Relaxed structures: P4/nmm SnO(001) on P-3m1 MgBr2(0001)

5 cells of SnO(001) on 6 of MgBr2(0001), with [100] along [11-20]; the film is strained by +4.7% and +0.7% in the plane and −0.7% along its normal. The learned potential PET-MAD placed the film on the substrate, for up to three pairs of terminations. DFT then relaxed up to 6 Å on each side of the interface, with the rest of the substrate held and the rest of the film rigid, and the same atoms of each slab alone.

The interface (36 Br, 18 Mg, 50 O and 50 Sn atoms), relaxed in r2SCAN+rVV10:
154
Lattice="3.8236 0 0 0 19.8681 0 0 0 53.76" pbc="T T F"
Br 1.914 1.105 6.528
Br 0.002 4.416 6.528
Br 1.914 7.728 6.528
Br 0.002 11.039 6.528
Br 1.914 14.35 6.528
Br 0.002 17.662 6.528
Mg 0 0.002 8.031
Mg 1.912 3.314 8.031
Mg 0 6.625 8.031
Mg 1.912 9.937 8.031
Mg 0 13.248 8.031
Mg 1.912 16.559 8.031
Br 0.003 2.209 9.526
Br 1.914 5.52 9.526
Br 0.003 8.832 9.526
Br 1.914 12.143 9.526
Br 0.003 15.454 9.526
Br 1.914 18.766 9.526
Br 1.912 1.104 12.786
Br 0 4.415 12.786
Br 1.912 7.726 12.786
Br 0 11.038 12.786
Br 1.912 14.349 12.786
Br 0 17.661 12.786
Mg 0 0 14.283
Mg 1.912 3.311 14.283
Mg 0 6.623 14.283
Mg 1.912 9.934 14.283
Mg 0 13.245 14.283
Mg 1.912 16.557 14.283
Br 0 2.208 15.78
Br 1.912 5.519 15.78
Br 0 8.83 15.78
Br 1.912 12.142 15.78
Br 0 15.453 15.78
Br 1.912 18.764 15.78
Br 1.923 14.339 18.925
Br 0.01 17.67 18.941
Br 1.922 1.134 19.031
Br 0.011 10.995 19.007
Br 0.01 4.414 19.112
Br 1.923 7.706 19.097
Mg 0.011 13.248 20.429
Mg 1.923 16.542 20.421
Mg 1.923 9.938 20.548
Mg 0.01 19.854 20.486
Mg 1.923 3.297 20.605
Mg 0.011 6.624 20.613
Br 0.012 15.451 21.929
Br 1.921 18.714 21.944
Br 1.922 12.193 21.951
Br 0.011 2.151 22.082
Br 1.922 5.509 22.111
Br 0.012 8.866 22.087
Sn 1.956 15.419 25.746
Sn 1.958 3.495 25.755
Sn 1.958 7.48 25.754
Sn 1.958 11.425 25.773
Sn 1.959 19.414 25.777
O 1.957 5.487 26.832
O 1.957 13.43 26.837
O 1.958 17.408 26.839
O 1.958 1.524 26.866
O 0.046 3.501 26.906
O 0.046 7.473 26.906
O 1.958 9.45 26.865
O 0.046 11.437 26.927
O 0.045 15.42 26.897
O 0.046 19.404 26.93
Sn 0.046 1.526 28.009
Sn 0.045 5.487 27.983
Sn 0.047 9.448 28.008
Sn 0.046 13.435 27.987
Sn 0.046 17.404 27.988
Sn 1.956 3.5 30.449
Sn 1.956 7.474 30.449
Sn 1.956 11.447 30.449
Sn 1.956 15.421 30.449
Sn 1.956 19.395 30.449
O 1.955 1.513 31.542
O 1.955 5.486 31.542
O 1.955 9.46 31.542
O 1.955 13.434 31.542
O 1.955 17.407 31.542
O 0.044 3.497 31.6
O 0.044 7.471 31.6
O 0.044 11.444 31.6
O 0.044 15.418 31.6
O 0.044 19.392 31.6
Sn 0.043 1.511 32.69
Sn 0.043 5.485 32.69
Sn 0.043 9.459 32.69
Sn 0.043 13.432 32.69
Sn 0.043 17.406 32.69
Sn 1.956 3.5 35.188
Sn 1.956 7.474 35.188
Sn 1.956 11.447 35.188
Sn 1.956 15.421 35.188
Sn 1.956 19.395 35.188
O 1.955 1.513 36.281
O 0.044 3.497 36.34
O 1.955 5.486 36.281
O 0.044 7.471 36.34
O 1.955 9.46 36.281
O 0.044 11.444 36.34
O 1.955 13.434 36.281
O 0.044 15.418 36.34
O 1.955 17.407 36.281
O 0.044 19.392 36.34
Sn 0.043 1.511 37.429
Sn 0.043 5.485 37.429
Sn 0.043 9.459 37.429
Sn 0.043 13.432 37.429
Sn 0.043 17.406 37.429
Sn 1.956 3.5 39.927
Sn 1.956 7.474 39.927
Sn 1.956 11.447 39.927
Sn 1.956 15.421 39.927
Sn 1.956 19.395 39.927
O 1.955 1.513 41.02
O 1.955 5.486 41.02
O 1.955 9.46 41.02
O 1.955 13.434 41.02
O 1.955 17.407 41.02
O 0.044 3.497 41.079
O 0.044 7.471 41.079
O 0.044 11.444 41.079
O 0.044 15.418 41.079
O 0.044 19.392 41.079
Sn 0.043 1.511 42.169
Sn 0.043 5.485 42.169
Sn 0.043 9.459 42.169
Sn 0.043 13.432 42.169
Sn 0.043 17.406 42.169
Sn 1.953 3.502 44.82
Sn 1.953 7.476 44.82
Sn 1.953 11.449 44.82
Sn 1.953 15.423 44.82
Sn 1.953 19.396 44.82
O 1.95 1.514 45.909
O 1.95 5.487 45.909
O 1.95 9.461 45.909
O 1.95 13.434 45.909
O 1.95 17.408 45.909
O 0.038 3.501 45.976
O 0.038 7.475 45.976
O 0.038 11.448 45.976
O 0.038 15.422 45.976
O 0.038 19.396 45.976
Sn 0.04 1.514 47.067
Sn 0.04 5.487 47.067
Sn 0.04 9.461 47.067
Sn 0.04 13.435 47.067
Sn 0.04 17.408 47.067

The strained slab of P4/nmm SnO(001) alone (50 O and 50 Sn atoms), relaxed in r2SCAN+rVV10:
100
Lattice="3.8236 0 0 0 19.8681 0 0 0 34.56" pbc="T T F"
Sn 1.96 3.494 6.604
Sn 1.96 7.468 6.603
Sn 1.961 11.442 6.603
Sn 1.961 15.414 6.604
Sn 1.96 19.388 6.604
O 1.96 1.506 7.694
O 1.96 5.481 7.693
O 1.96 9.455 7.693
O 1.96 13.428 7.694
O 1.96 17.401 7.694
O 0.049 3.494 7.76
O 0.049 7.468 7.758
O 0.049 11.442 7.758
O 0.049 15.415 7.759
O 0.048 19.389 7.758
Sn 0.049 1.507 8.848
Sn 0.048 5.482 8.846
Sn 0.048 9.455 8.846
Sn 0.049 13.428 8.848
Sn 0.049 17.402 8.847
Sn 1.963 3.492 11.419
Sn 1.963 7.466 11.419
Sn 1.963 11.439 11.419
Sn 1.963 15.413 11.419
Sn 1.963 19.387 11.419
O 1.961 1.505 12.512
O 1.961 5.478 12.512
O 1.961 9.452 12.512
O 1.961 13.426 12.512
O 1.961 17.399 12.512
O 0.051 3.489 12.571
O 0.051 7.463 12.571
O 0.051 11.436 12.571
O 0.051 15.41 12.571
O 0.051 19.384 12.571
Sn 0.05 1.503 13.661
Sn 0.05 5.477 13.661
Sn 0.05 9.451 13.661
Sn 0.05 13.424 13.661
Sn 0.05 17.398 13.661
Sn 1.963 3.492 16.159
Sn 1.963 7.466 16.159
Sn 1.963 11.439 16.159
Sn 1.963 15.413 16.159
Sn 1.963 19.387 16.159
O 1.961 1.505 17.252
O 0.051 3.489 17.31
O 1.961 5.478 17.252
O 0.051 7.463 17.31
O 1.961 9.452 17.252
O 0.051 11.436 17.31
O 1.961 13.426 17.252
O 0.051 15.41 17.31
O 1.961 17.399 17.252
O 0.051 19.384 17.31
Sn 0.05 1.503 18.4
Sn 0.05 5.477 18.4
Sn 0.05 9.451 18.4
Sn 0.05 13.424 18.4
Sn 0.05 17.398 18.4
Sn 1.963 3.492 20.898
Sn 1.963 7.466 20.898
Sn 1.963 11.439 20.898
Sn 1.963 15.413 20.898
Sn 1.963 19.387 20.898
O 1.961 1.505 21.991
O 0.051 3.489 22.049
O 1.961 5.478 21.991
O 0.051 7.463 22.049
O 1.961 9.452 21.991
O 0.051 11.436 22.049
O 1.961 13.426 21.991
O 0.051 15.41 22.049
O 1.961 17.399 21.991
O 0.051 19.384 22.049
Sn 0.05 1.503 23.139
Sn 0.05 5.477 23.139
Sn 0.05 9.451 23.139
Sn 0.05 13.424 23.139
Sn 0.05 17.398 23.139
Sn 1.959 3.494 25.79
Sn 1.959 7.468 25.79
Sn 1.959 11.441 25.79
Sn 1.959 15.415 25.79
Sn 1.959 19.388 25.79
O 1.957 1.506 26.88
O 0.045 3.493 26.946
O 1.957 5.479 26.88
O 0.045 7.467 26.946
O 1.957 9.453 26.88
O 0.045 11.44 26.946
O 1.957 13.427 26.88
O 0.045 15.414 26.946
O 1.957 17.4 26.88
O 0.045 19.388 26.946
Sn 0.047 1.506 28.037
Sn 0.047 5.479 28.037
Sn 0.047 9.453 28.037
Sn 0.047 13.427 28.037
Sn 0.047 17.4 28.037
